Relaxed point defects in Cu2MgSiSe3S (Pmn21)

Each is one defect in a periodic cell, named by the atoms that it adds and removes. Nearby atoms may have rearranged, and its site needn't be the most stable one. Unless it was free, the lattice is the bulk crystal's, which may come from another functional.

One interstitial Mg atom (Cu16Mg9S8Se24Si8, charge +1, atomic moments summing to 0.5 μB), relaxed in r2SCAN:
65
Lattice="7.8435 6.7287 -6.3954 7.8435 -6.7287 -6.3954 -7.8435 6.7287 -6.3954" pbc="T T T"
S 7.845 4.656 -17.003
Se 5.801 7.827 -16.806
Cu 5.863 5.383 -16.091
S 3.894 2.021 -13.844
S 11.797 2.021 -13.844
S 3.946 8.752 -13.843
Se 1.857 5.698 -13.652
Se 5.995 5.555 -13.605
Se 7.844 2.32 -13.491
Mg 3.807 4.23 -12.862
Cu 5.844 7.934 -12.866
Cu 2.01 1.235 -12.836
Cu 5.767 1.22 -12.847
Cu 9.922 1.222 -12.848
Cu 13.681 1.232 -12.837
Cu 2.066 7.999 -12.835
Si 7.844 4.446 -12.725
S 0.001 4.912 -10.695
S 7.844 -2.004 -10.582
S 7.845 4.657 -10.599
Se 5.795 7.804 -10.453
Se 2.044 1.099 -10.41
Se 5.773 1.089 -10.447
Se 9.915 1.089 -10.449
Se -2.112 7.82 -10.439
Se 2.114 7.819 -10.44
Se 3.994 -2.419 -10.334
Se 11.692 -2.419 -10.334
Se 3.924 4.332 -10.295
Mg 0.001 2.711 -9.822
Cu 1.983 -1.341 -9.693
Mg 7.844 2.399 -9.655
Mg 0.001 9.1 -9.685
Cu 5.972 -1.19 -9.643
Cu 9.716 -1.189 -9.641
Si 11.746 2.149 -9.598
Si 3.942 2.151 -9.597
Cu -1.917 5.502 -9.632
Cu 1.918 5.504 -9.63
Cu 5.965 5.503 -9.631
Si 3.956 8.869 -9.603
Mg -0.002 0.069 -8.672
S 3.9 2.023 -7.448
Se 5.985 -1.032 -7.257
Se 0 2.36 -7.265
Se 1.848 -1.172 -7.209
Se -6.001 5.652 -7.223
Se -1.847 5.661 -7.243
Se 1.848 5.662 -7.242
Se 6.002 5.651 -7.224
Se 7.845 -4.268 -7.08
Se 7.844 2.401 -7.077
Mg 4.034 -2.499 -6.466
Cu 2.001 1.209 -6.471
Mg -3.906 4.284 -6.527
Mg 3.906 4.284 -6.527
Si 7.843 -2.065 -6.438
Cu 5.78 1.267 -6.439
Si 7.844 4.579 -6.409
Si 0.001 4.601 -6.349
Se 2.049 1.075 -4.059
Se 3.92 -2.398 -3.898
Mg 0.001 2.468 -3.282
Cu 1.88 -1.224 -3.234
Si 3.889 2.14 -3.207

One interstitial Si atom (Cu16Mg8S8Se24Si9, charge +2), loosely relaxed in r2SCAN:
65
Lattice="7.8435 6.7287 -6.3954 7.8435 -6.7287 -6.3954 -7.8435 6.7287 -6.3954" pbc="T T T"
S 7.84 4.713 -17.041
Se 5.768 7.805 -16.819
Cu 5.939 5.49 -16.077
S 3.925 1.898 -13.861
S 11.77 2.06 -13.767
S 3.93 8.868 -13.841
Se 1.828 5.61 -13.652
Se 6.016 5.607 -13.652
Se 7.851 2.393 -13.478
Mg 3.914 4.107 -12.956
Cu 2.02 1.232 -12.821
Cu 5.828 1.228 -12.821
Cu 9.882 1.195 -12.832
Cu 13.653 1.186 -12.833
Si -0.032 4.564 -12.76
Si 7.879 4.561 -12.757
Cu 2.068 7.96 -12.833
Cu 5.803 7.966 -12.846
Si 3.952 6.723 -11.83
S 7.842 -2.012 -10.647
S 0.028 4.701 -10.617
S 7.812 4.703 -10.615
Se -2.073 7.766 -10.452
Se 2.073 1.065 -10.425
Se 5.778 1.068 -10.425
Se 9.924 1.074 -10.423
Se 2.08 7.87 -10.352
Se 5.772 7.879 -10.354
Se 11.764 -2.45 -10.269
Se 3.92 -2.333 -10.272
Se 3.917 4.244 -10.343
Cu 9.743 -1.241 -9.678
Mg 0.007 2.44 -9.68
Mg 7.845 2.441 -9.676
Cu 1.953 5.496 -9.659
Cu 5.878 5.501 -9.67
Cu 1.852 -1.219 -9.623
Cu 5.988 -1.218 -9.623
Si 11.768 2.161 -9.645
Cu -1.859 5.469 -9.635
Mg -0.163 9.253 -9.642
Si 3.925 2.067 -9.548
Si 3.921 9.017 -9.483
S 3.929 2.002 -7.407
Se 1.836 -1.08 -7.229
Se 6.005 -1.083 -7.229
Se 1.863 5.624 -7.243
Se 5.98 5.618 -7.249
Se -6.028 5.658 -7.237
Se -1.812 5.656 -7.24
Se 7.838 -4.335 -7.081
Se 0.002 2.386 -7.088
Se 7.86 2.385 -7.083
Mg 3.921 4.256 -6.462
Mg -3.92 4.405 -6.473
Mg 3.92 -2.395 -6.449
Cu 2.042 1.217 -6.449
Cu 5.819 1.217 -6.449
Si 0.007 4.577 -6.403
Si 7.839 4.576 -6.403
Se 2.083 1.036 -4.058
Se 3.92 -2.383 -3.877
Cu 1.856 -1.258 -3.234
Si 3.927 2.081 -3.216
Mg 0.188 2.535 -3.243

One interstitial Si atom (Cu16Mg8S8Se24Si9, charge +1, atomic moments summing to 0.6 μB), loosely relaxed in r2SCAN:
65
Lattice="7.8435 6.7287 -6.3954 7.8435 -6.7287 -6.3954 -7.8435 6.7287 -6.3954" pbc="T T T"
S 7.825 4.718 -17.041
Se 5.765 7.837 -16.855
Cu 5.932 5.529 -16.077
S 3.927 8.887 -13.948
S 3.925 1.955 -13.834
S 11.768 2.072 -13.767
Se 1.828 5.611 -13.654
Se 6.019 5.612 -13.655
Se 7.836 2.386 -13.472
Cu 9.877 1.186 -12.86
Cu 13.656 1.179 -12.861
Mg 3.92 4.155 -12.861
Cu 2.039 1.221 -12.805
Cu 5.811 1.216 -12.804
Si -0.018 4.557 -12.763
Si 7.865 4.555 -12.762
Cu 2.078 7.959 -12.834
Cu 5.789 7.966 -12.845
Si 3.947 6.742 -11.866
S 7.86 -2.008 -10.647
S 0.023 4.691 -10.617
S 7.822 4.691 -10.617
Se 9.925 1.107 -10.459
Se 2.069 1.042 -10.408
Se 5.778 1.044 -10.407
Se -2.072 7.79 -10.422
Se 3.92 -2.36 -10.287
Se 11.765 -2.428 -10.278
Se 3.921 4.215 -10.279
Se 2.057 7.859 -10.308
Se 5.796 7.866 -10.305
Cu 9.751 -1.203 -9.678
Si 11.766 2.235 -9.706
Mg 0.011 2.428 -9.679
Mg 7.838 2.428 -9.675
Cu 1.937 5.473 -9.657
Cu 5.903 5.478 -9.667
Cu 1.857 -1.245 -9.635
Cu 5.983 -1.244 -9.636
Cu -1.865 5.477 -9.637
Si -3.918 8.844 -9.587
Mg -0.127 9.255 -9.638
Si 3.923 2.045 -9.506
Si 3.923 8.98 -9.49
S 3.928 1.947 -7.358
Se 1.814 -1.077 -7.242
Se 6.03 -1.079 -7.243
Se 1.868 5.606 -7.239
Se 5.979 5.602 -7.244
Se -6.02 5.653 -7.239
Se -1.82 5.651 -7.242
Se 7.854 -4.343 -7.074
Se -0.008 2.387 -7.083
Se 7.867 2.384 -7.08
Mg 3.922 -2.366 -6.522
Mg 3.923 4.222 -6.469
Mg -3.921 4.353 -6.497
Cu 2.016 1.21 -6.418
Cu 5.842 1.209 -6.418
Si 0.007 4.575 -6.402
Si 7.841 4.572 -6.401
Se 3.92 -2.317 -3.972
Se 2.079 1.06 -4.027
Cu 1.864 -1.25 -3.237
Mg 0.144 2.533 -3.239

S in place of one Cu atom (Cu15Mg8S9Se24Si8, charge +1), relaxed in r2SCAN:
64
Lattice="7.8435 6.7287 -6.3954 7.8435 -6.7287 -6.3954 -7.8435 6.7287 -6.3954" pbc="T T T"
S 7.825 4.639 -17.049
Se 5.757 7.772 -16.801
Cu 5.958 5.447 -16.029
S 4.265 2.137 -13.961
S 11.814 2.049 -13.825
S 3.938 8.711 -13.83
Se 5.957 5.611 -13.626
Se 1.795 5.657 -13.645
Se 7.936 2.397 -13.513
Cu 5.968 1.173 -12.856
Mg 3.824 4.258 -12.857
Cu 2.032 7.975 -12.85
Cu 13.582 1.093 -12.81
Cu 9.956 1.224 -12.823
Si 7.817 4.573 -12.813
Cu 5.815 7.91 -12.827
Si -0.056 4.713 -12.731
S 1.985 1.993 -12.555
S 7.859 4.68 -10.661
S 7.833 -2.053 -10.596
S 0.015 4.764 -10.595
Se 5.699 1.082 -10.455
Se -2.026 7.762 -10.494
Se 11.761 -2.395 -10.358
Se 9.911 1.059 -10.431
Se 2.126 7.816 -10.443
Se 5.791 7.809 -10.411
Se 3.924 -2.396 -10.297
Se 1.936 1.113 -10.288
Se 3.921 4.365 -10.275
Cu 1.855 -1.259 -9.67
Cu 5.952 -1.218 -9.653
Mg 7.823 2.433 -9.708
Cu 6.004 5.492 -9.654
Si -3.823 8.892 -9.67
Mg 0.018 9.131 -9.7
Cu 9.73 -1.254 -9.65
Si 11.747 2.115 -9.584
Si 3.921 2.211 -9.57
Mg -0.193 2.568 -9.568
Cu -1.893 5.472 -9.603
Cu 1.902 5.542 -9.611
Si 3.952 8.889 -9.591
S 3.882 2.021 -7.44
Se 1.809 -1.052 -7.265
Se 5.941 -1.086 -7.251
Se 6.019 5.585 -7.256
Se -6.013 5.548 -7.232
Se -1.864 5.598 -7.207
Se 1.82 5.652 -7.217
Se 7.809 2.325 -7.127
Se 7.722 -4.279 -6.97
Se 0.009 2.391 -7.026
Mg 3.852 -2.437 -6.477
Cu 5.767 1.235 -6.476
Mg -3.97 4.226 -6.492
Mg 3.905 4.294 -6.527
Cu 2.043 1.217 -6.364
Si 7.87 4.499 -6.422
Si -0.009 4.574 -6.357
Se 2.147 1.028 -3.97
Se 3.943 -2.442 -3.905
Mg 0.075 2.395 -3.343
Cu 1.891 -1.336 -3.217

S in place of one Mg atom (Cu16Mg7S9Se24Si8, charge -2), loosely relaxed in r2SCAN:
64
Lattice="7.8435 6.7287 -6.3954 7.8435 -6.7287 -6.3954 -7.8435 6.7287 -6.3954" pbc="T T T"
S 7.843 4.67 -17.018
Se 5.815 7.817 -16.808
Cu 5.924 5.523 -16.099
Si 3.988 8.817 -16.022
S 3.903 2.046 -13.822
S 11.772 2.043 -13.823
S 3.949 8.78 -13.841
Se 5.981 5.548 -13.661
Se 1.854 5.658 -13.718
Se 7.841 2.36 -13.5
Mg 3.87 4.277 -12.868
Cu 2.079 7.943 -12.867
Cu 2.039 1.242 -12.784
Cu 9.896 1.249 -12.808
Cu 13.64 1.238 -12.79
Cu 5.779 1.261 -12.805
Si 7.844 4.533 -12.802
Cu 5.676 7.788 -12.768
Si 0 11.288 -12.773
S 7.842 -2.021 -10.804
S 0.009 5.026 -10.74
S 7.846 4.699 -10.647
Se 2.109 7.849 -10.451
Se 2.026 1.1 -10.405
Se 5.778 1.115 -10.41
Se 9.9 1.114 -10.412
Se -2.112 7.839 -10.442
Se 5.764 7.788 -10.353
Se 3.949 -2.393 -10.315
Se 11.735 -2.398 -10.316
Se 3.92 4.302 -10.307
Cu 1.916 -1.196 -9.704
Cu 6.033 -1.231 -9.73
Cu 9.652 -1.231 -9.732
Mg 7.84 2.464 -9.662
Cu 1.942 5.53 -9.654
Mg -0.005 9.143 -9.699
Si 3.855 2.098 -9.623
Cu 5.951 5.447 -9.625
Cu -1.921 5.492 -9.646
Si 3.93 8.904 -9.581
S -0.036 3.271 -8.573
S 3.899 2.051 -7.443
Se 1.864 -1.182 -7.265
Se 5.986 -1.071 -7.321
Se -6.013 5.638 -7.222
Se 6.013 5.636 -7.223
Se -1.895 5.719 -7.233
Se 1.885 5.703 -7.24
Se 7.84 -4.275 -7.096
Se 7.842 2.385 -7.082
Se 0.003 2.027 -6.667
Si -0.008 4.443 -6.723
Mg 3.973 -2.455 -6.472
Cu 5.765 1.21 -6.461
Mg -3.901 4.303 -6.51
Mg 3.9 4.302 -6.51
Si 7.842 -2.075 -6.396
Cu 2.171 1.06 -6.375
Se 2.07 1.059 -3.961
Se 3.927 -2.434 -3.907
Mg -0.004 2.564 -3.293
Cu 1.898 -1.282 -3.229
Si 3.908 2.169 -3.187

S in place of one Mg atom (Cu16Mg7S9Se24Si8, charge -4), loosely relaxed in r2SCAN:
64
Lattice="7.8435 6.7287 -6.3954 7.8435 -6.7287 -6.3954 -7.8435 6.7287 -6.3954" pbc="T T T"
S 7.873 4.742 -17.036
Se 5.852 7.945 -16.785
Cu 5.901 5.6 -16.201
S 3.924 2.006 -13.977
S 3.753 8.815 -13.939
S 11.832 2.254 -13.765
Se 1.901 5.608 -13.65
Se 5.884 5.558 -13.739
Se 7.856 2.513 -13.568
Cu 5.844 1.245 -13.016
Cu 2.064 1.173 -12.918
Mg 3.879 4.176 -12.909
Cu 13.662 1.218 -12.8
Cu 9.93 1.543 -12.811
Si 0.05 4.489 -12.796
Si 7.779 4.648 -12.827
Cu 2.075 7.875 -12.762
Si 0.058 11.317 -12.799
Cu 5.155 7.516 -12.632
S 8.127 -1.844 -10.689
S 0.043 4.629 -10.725
S 7.838 4.726 -10.659
Se 5.91 1.001 -10.609
Se 2.137 1.074 -10.529
Se 9.915 1.188 -10.46
Se -2.115 7.803 -10.529
Se 3.992 4.166 -10.358
Se 1.957 7.87 -10.38
Se 3.972 -2.41 -10.266
Se 5.47 7.506 -10.181
Cu 6.131 -1.337 -9.76
Cu -1.81 5.47 -9.777
Mg -0.096 9.22 -9.76
Cu 1.938 -1.148 -9.672
Si 4.031 1.954 -9.711
Si 11.803 2.178 -9.679
Mg 7.824 2.472 -9.696
Cu 9.952 -1.118 -9.643
Cu 5.962 5.227 -9.486
Si 3.806 8.866 -9.522
Cu 1.879 4.73 -9.365
S 1.331 3.116 -7.74
S 4.227 1.861 -7.61
Se -1.664 5.715 -7.398
Se 7.863 -4.368 -7.279
Se 6.103 -1.136 -7.332
Se 1.908 6.075 -7.253
Se 1.706 -0.885 -7.243
Se -5.882 5.55 -7.219
Se 7.941 2.413 -7.127
Se 5.974 5.559 -7.145
Mg 3.524 4.102 -6.853
Mg 3.873 -2.204 -6.527
Cu 6.027 1.137 -6.522
Si 0.203 4.512 -6.533
Cu 1.132 1.345 -6.373
Mg -3.408 4.12 -6.414
Se -1.107 2.589 -5.966
Se 1.967 1.119 -4.074
Se 3.95 4.303 -4.147
Se 3.921 -2.335 -3.957
Mg -0.249 2.571 -3.552
Si 3.864 2.169 -3.348
Cu 1.88 -1.191 -3.236

S in place of one Mg atom (Cu16Mg7S9Se24Si8, charge -1, atomic moments summing to 0.8 μB), relaxed in r2SCAN:
64
Lattice="7.8435 6.7287 -6.3954 7.8435 -6.7287 -6.3954 -7.8435 6.7287 -6.3954" pbc="T T T"
S 7.841 4.65 -17.008
Se 5.828 7.834 -16.774
Cu 5.95 5.54 -16.068
Si 3.975 8.809 -16.018
S 3.892 2.046 -13.823
S 11.792 2.044 -13.825
Se 1.875 5.659 -13.769
S 3.93 8.772 -13.837
Se 5.988 5.583 -13.637
Se 7.841 2.376 -13.537
Mg 3.877 4.283 -12.868
Cu 2.057 1.231 -12.756
Cu 13.629 1.229 -12.756
Cu 5.782 1.296 -12.814
Cu 9.902 1.296 -12.818
Si 7.841 4.537 -12.795
Cu 2.084 7.916 -12.823
Cu 5.726 7.859 -12.797
Si -0.003 11.291 -12.762
S 0 5.345 -10.913
S 7.841 -2.042 -10.768
S 7.842 4.676 -10.638
Se 2.017 1.103 -10.378
Se 5.788 1.113 -10.423
Se 9.897 1.115 -10.426
Se 2.148 7.747 -10.407
Se -2.146 7.752 -10.405
Se 5.804 7.812 -10.389
Se 3.906 -2.411 -10.311
Se 11.777 -2.413 -10.311
Se 3.906 4.291 -10.29
Cu 5.986 -1.241 -9.774
Cu 9.696 -1.238 -9.777
Mg 0.004 9.086 -9.758
Cu 1.888 -1.19 -9.671
Si 3.869 2.08 -9.622
Mg 7.843 2.452 -9.627
Cu 5.949 5.469 -9.64
Si 3.94 8.884 -9.588
Cu -1.77 5.204 -9.535
Cu 1.757 5.158 -9.524
S -0.005 3.562 -8.776
Se 5.963 -1.071 -7.372
S 3.915 2.042 -7.441
Se 1.851 -1.148 -7.24
Se -6.025 5.648 -7.227
Se 6.02 5.647 -7.228
Se -1.921 5.705 -7.164
Se 1.913 5.702 -7.161
Se 7.842 -4.283 -7.043
Se 7.843 2.373 -7.043
Se 0.002 2.165 -6.893
Si -0.005 4.498 -6.623
Mg 3.961 -2.45 -6.472
Si 7.841 -2.061 -6.512
Mg -3.962 4.282 -6.489
Mg 3.957 4.281 -6.489
Cu 2.121 1.128 -6.401
Cu 5.761 1.186 -6.428
Se 2.037 1.082 -3.994
Se 3.934 -2.437 -3.895
Cu 1.891 -1.261 -3.243
Si 3.901 2.154 -3.19
Mg -0.001 2.542 -3.239

S in place of one Mg atom (Cu16Mg7S9Se24Si8, charge -3, atomic moments summing to 0.8 μB), relaxed in r2SCAN:
64
Lattice="7.8435 6.7287 -6.3954 7.8435 -6.7287 -6.3954 -7.8435 6.7287 -6.3954" pbc="T T T"
S 7.837 4.715 -17.049
Se 5.864 7.948 -16.751
Cu 5.891 5.608 -16.172
Si 3.98 8.9 -16.015
S 3.974 1.975 -13.925
S 11.813 2.211 -13.757
S 3.817 8.858 -13.847
Se 1.878 5.61 -13.672
Se 5.859 5.57 -13.711
Se 7.819 2.481 -13.52
Cu 5.851 1.111 -12.939
Cu 2.059 1.265 -12.899
Mg 3.853 4.169 -12.888
Cu 13.653 1.224 -12.77
Si 7.755 4.642 -12.837
Cu 2.078 7.87 -12.77
Cu 9.915 1.588 -12.73
Cu 5.273 7.646 -12.642
S 0.034 4.618 -10.752
S 8.006 -1.944 -10.686
S 7.829 4.737 -10.673
Se 5.861 1.018 -10.519
Se 2.104 1.071 -10.519
Se -2.018 7.783 -10.475
Se 9.925 1.169 -10.384
Se 1.984 7.769 -10.367
Se 3.931 -2.45 -10.331
Se 3.963 4.208 -10.322
Se 5.527 7.621 -10.221
Cu 6.043 -1.343 -9.749
Cu 1.924 -1.19 -9.729
Cu 9.868 -1.194 -9.678
Si 3.962 1.986 -9.678
Mg 7.828 2.486 -9.699
Cu -1.796 5.434 -9.735
Mg -0.026 9.204 -9.714
Cu 5.955 5.321 -9.54
Si 3.802 8.856 -9.512
Cu 1.864 5.167 -9.384
S 1.263 3.311 -8.019
S 4.083 1.863 -7.52
Se 7.849 -4.359 -7.283
Se 6.045 -1.128 -7.333
Se 1.743 -1.001 -7.3
Se -1.747 5.533 -7.321
Se -6.053 5.653 -7.277
Se 5.899 5.58 -7.171
Se 7.897 2.405 -7.119
Se 1.834 6.095 -7.101
Mg 3.527 4.182 -6.803
Cu 1.771 1.448 -6.73
Mg 3.874 -2.266 -6.479
Cu 5.941 1.145 -6.492
Mg -3.89 4.358 -6.528
Si 0.158 4.412 -6.515
Si 7.862 -2.215 -6.43
Si 7.797 4.576 -6.409
Se -0.522 2.097 -6.122
Se 2.155 1.103 -4.159
Se 3.957 4.291 -4.096
Se 3.918 -2.352 -3.91
Mg -0.081 2.441 -3.563
Cu 1.879 -1.157 -3.302
Si 3.968 2.143 -3.296

Se in place of one Cu atom (Cu15Mg8S8Se25Si8, charge +1), relaxed in r2SCAN:
64
Lattice="7.8435 6.7287 -6.3954 7.8435 -6.7287 -6.3954 -7.8435 6.7287 -6.3954" pbc="T T T"
S 7.83 4.642 -17.039
Se 5.77 7.773 -16.808
Cu 5.958 5.453 -16.031
S 4.308 2.214 -13.952
S 11.789 2.036 -13.831
S 3.936 8.69 -13.841
Se 1.777 5.673 -13.658
Se 5.977 5.631 -13.627
Se 7.914 2.392 -13.504
Cu 2.022 7.983 -12.858
Cu 13.567 1.106 -12.81
Cu 5.943 1.159 -12.827
Cu 9.933 1.217 -12.827
Mg 3.833 4.35 -12.819
Si 7.818 4.567 -12.801
Cu 5.82 7.926 -12.831
Si 0.031 11.222 -12.805
Se 2.096 1.991 -12.686
S 7.853 4.675 -10.65
S 7.829 -2.038 -10.608
S 0.005 4.738 -10.615
Se -2.034 7.767 -10.471
Se 2.113 7.81 -10.452
Se 11.758 -2.387 -10.36
Se 5.713 1.086 -10.428
Se 9.917 1.062 -10.439
Se 5.778 7.793 -10.422
Se 3.932 -2.412 -10.29
Se 1.989 1.066 -10.268
Se 3.925 4.362 -10.238
Cu 9.727 -1.246 -9.659
Mg 7.839 2.432 -9.69
Mg 0.021 9.136 -9.691
Cu 1.867 -1.299 -9.641
Cu 5.951 -1.22 -9.641
Si 11.758 2.112 -9.592
Mg -0.135 2.528 -9.592
Cu -1.889 5.468 -9.607
Cu 1.883 5.533 -9.626
Cu 6.006 5.491 -9.639
Si 3.943 8.873 -9.593
Si 3.923 2.199 -9.541
S 3.874 2.042 -7.408
Se 1.815 -1.068 -7.242
Se 5.919 -1.051 -7.242
Se -5.991 5.493 -7.235
Se -1.875 5.598 -7.211
Se 6.035 5.599 -7.245
Se 1.809 5.656 -7.23
Se 7.643 -4.241 -7.062
Se 7.791 2.323 -7.112
Se 0.011 2.394 -7.035
Mg 3.864 -2.451 -6.481
Mg -3.95 4.189 -6.478
Mg 3.91 4.323 -6.535
Si 7.766 -2.018 -6.362
Cu 5.752 1.251 -6.45
Si -0.014 4.578 -6.366
Cu 2.034 1.204 -6.349
Se 3.948 -2.445 -3.909
Se 2.132 1.025 -3.943
Mg 0.041 2.411 -3.368
Si 4.003 2.171 -3.289
Cu 1.893 -1.357 -3.218

Se in place of one Mg atom (Cu16Mg7S8Se25Si8, charge +2), loosely relaxed in r2SCAN:
64
Lattice="7.8435 6.7287 -6.3954 7.8435 -6.7287 -6.3954 -7.8435 6.7287 -6.3954" pbc="T T T"
S 7.843 4.678 -17.031
Se 5.694 7.741 -16.878
Cu 5.961 5.521 -16.037
S 3.937 2.018 -13.825
S 11.747 2.021 -13.827
S 3.929 8.757 -13.827
Se 1.856 5.648 -13.647
Se 6.001 5.634 -13.624
Se 7.842 2.398 -13.499
Mg 3.935 4.268 -12.88
Cu 2.048 1.221 -12.836
Cu 5.825 1.227 -12.837
Cu 9.857 1.228 -12.841
Cu 13.632 1.22 -12.836
Si 7.843 4.57 -12.783
Cu 5.806 7.946 -12.804
Cu 2.041 7.961 -12.842
S -0.002 4.838 -10.68
S 7.841 -2.051 -10.605
S 7.844 4.69 -10.63
Se 2.151 1.017 -10.48
Se 5.762 1.072 -10.439
Se 9.925 1.067 -10.445
Se -2.073 7.799 -10.439
Se 2.076 7.795 -10.44
Se 5.754 7.797 -10.417
Se 3.904 -2.403 -10.29
Se 11.78 -2.405 -10.281
Se 3.909 4.32 -10.289
Cu 5.946 -1.229 -9.659
Cu 9.734 -1.232 -9.659
Mg 7.848 2.44 -9.687
Se 0.06 2.762 -9.72
Mg 0.003 9.161 -9.687
Cu 1.88 -1.212 -9.639
Si 11.745 2.14 -9.581
Si 3.95 2.151 -9.574
Cu -1.881 5.501 -9.625
Cu 1.878 5.497 -9.62
Cu 5.961 5.477 -9.641
Si -3.907 8.868 -9.58
Si 3.906 8.872 -9.583
S 3.917 2.028 -7.426
Se 5.985 -1.076 -7.253
Se 1.838 -1.09 -7.228
Se -6.011 5.646 -7.24
Se -1.84 5.629 -7.22
Se 1.836 5.626 -7.216
Se 6.006 5.641 -7.24
Se 7.84 -4.356 -7.092
Se 7.847 2.394 -7.102
Se -0.009 2.338 -6.957
Mg 3.906 -2.456 -6.484
Si 7.84 -2.153 -6.521
Mg -3.943 4.284 -6.484
Mg 3.938 4.284 -6.474
Cu 2.027 1.233 -6.416
Cu 5.81 1.238 -6.446
Si -0.004 4.587 -6.357
Si 7.843 4.568 -6.395
Se 2.093 1.066 -4.026
Se 3.937 -2.415 -3.894
Mg 0.005 2.413 -3.293
Cu 1.887 -1.254 -3.246

Se in place of one Mg atom (Cu16Mg7S8Se25Si8, charge -2), loosely relaxed in r2SCAN:
64
Lattice="7.8435 6.7287 -6.3954 7.8435 -6.7287 -6.3954 -7.8435 6.7287 -6.3954" pbc="T T T"
S 7.836 4.655 -17.02
Se 5.791 7.795 -16.81
Cu 5.924 5.508 -16.091
Si 3.976 8.811 -16.021
S 3.923 2.052 -13.824
S 11.792 2.051 -13.829
S 3.938 8.773 -13.84
Se 5.987 5.57 -13.661
Se 1.861 5.662 -13.738
Se 7.843 2.365 -13.517
Mg 3.875 4.287 -12.883
Cu 2.063 1.225 -12.812
Cu 5.794 1.239 -12.817
Cu 13.645 1.231 -12.789
Cu 9.911 1.294 -12.805
Si 7.839 4.532 -12.809
Cu 5.701 7.828 -12.785
Cu 2.088 7.931 -12.82
Si -0.002 11.282 -12.775
S 7.844 -2.035 -10.791
S -0.05 5.211 -10.817
S 7.838 4.698 -10.654
Se 2.085 1.017 -10.446
Se 5.813 1.105 -10.42
Se 9.889 1.123 -10.413
Se 2.133 7.776 -10.414
Se 5.784 7.792 -10.366
Se -2.115 7.858 -10.447
Se 3.949 -2.413 -10.322
Se 11.729 -2.394 -10.319
Se 3.926 4.269 -10.314
Cu 6.022 -1.241 -9.751
Cu 1.913 -1.255 -9.692
Cu 9.657 -1.221 -9.745
Mg 0.036 9.116 -9.723
Si 3.88 2.06 -9.639
Mg 7.846 2.474 -9.646
Cu 1.834 5.169 -9.575
Cu -1.986 5.519 -9.646
Cu 5.944 5.456 -9.634
Si -3.93 8.907 -9.582
Si 3.931 8.884 -9.592
Se 0.125 3.329 -8.797
S 3.905 2.046 -7.457
Se 1.859 -1.175 -7.262
Se 5.974 -1.07 -7.349
Se -6.015 5.628 -7.228
Se 6.013 5.632 -7.229
Se -1.889 5.69 -7.234
Se 1.904 5.74 -7.188
Se 7.848 -4.276 -7.076
Se 7.853 2.376 -7.068
Se 0.028 2.063 -6.684
Si 0.017 4.447 -6.691
Mg 3.969 -2.452 -6.479
Cu 5.765 1.209 -6.469
Mg -3.907 4.293 -6.509
Mg 3.904 4.297 -6.512
Si 7.838 -2.063 -6.444
Cu 2.186 1.055 -6.366
Se 2.084 1.053 -3.953
Se 3.91 -2.441 -3.916
Mg 0.009 2.544 -3.289
Cu 1.887 -1.289 -3.232

Se in place of one Mg atom (Cu16Mg7S8Se25Si8, charge -4), loosely relaxed in r2SCAN:
64
Lattice="7.8435 6.7287 -6.3954 7.8435 -6.7287 -6.3954 -7.8435 6.7287 -6.3954" pbc="T T T"
S 7.876 4.733 -17.031
Se 5.858 7.944 -16.786
Cu 5.903 5.6 -16.213
S 3.929 2.031 -13.972
S 3.773 8.808 -13.943
S 11.838 2.215 -13.758
Se 5.914 5.565 -13.75
Se 1.91 5.622 -13.673
Se 7.875 2.504 -13.569
Cu 5.85 1.269 -13.008
Cu 2.067 1.171 -12.944
Mg 3.895 4.209 -12.924
Cu 13.67 1.189 -12.8
Cu 9.939 1.492 -12.815
Si 0.053 4.527 -12.809
Si 7.8 4.641 -12.827
Cu 2.091 7.885 -12.765
Si 0.055 11.309 -12.795
Cu 5.196 7.511 -12.632
S 0.065 4.775 -10.752
S 8.12 -1.812 -10.688
S 7.855 4.722 -10.66
Se 2.171 1.033 -10.562
Se 5.917 1.01 -10.601
Se 9.923 1.189 -10.461
Se -2.131 7.811 -10.528
Se 4.017 4.167 -10.378
Se 1.972 7.87 -10.382
Se 3.961 -2.414 -10.238
Se 5.477 7.476 -10.164
Cu 6.122 -1.331 -9.761
Cu -1.824 5.462 -9.767
Mg -0.091 9.208 -9.762
Cu 9.963 -1.119 -9.657
Si 4.032 1.959 -9.724
Si 11.811 2.179 -9.68
Mg 7.834 2.473 -9.685
Cu 1.928 -1.165 -9.644
Cu 5.984 5.203 -9.471
Si 3.822 8.851 -9.516
Cu 1.928 4.818 -9.423
Se 1.108 2.998 -7.98
S 4.211 1.859 -7.615
Se -1.719 5.734 -7.392
Se 6.092 -1.123 -7.341
Se 1.878 6.022 -7.256
Se 7.863 -4.349 -7.247
Se 1.739 -0.904 -7.224
Se -5.884 5.542 -7.216
Se 7.945 2.402 -7.117
Se 5.973 5.542 -7.137
Mg 3.426 4.037 -6.857
Mg 3.887 -2.241 -6.539
Cu 6.012 1.147 -6.518
Si 0.116 4.505 -6.529
Mg -3.443 4.125 -6.389
Cu 1.318 1.391 -6.287
Se -1.187 2.644 -5.855
Se 3.947 4.311 -4.168
Se 3.932 -2.339 -3.969
Se 1.954 1.129 -4.014
Mg -0.258 2.611 -3.499
Si 3.869 2.192 -3.339
Cu 1.895 -1.217 -3.23
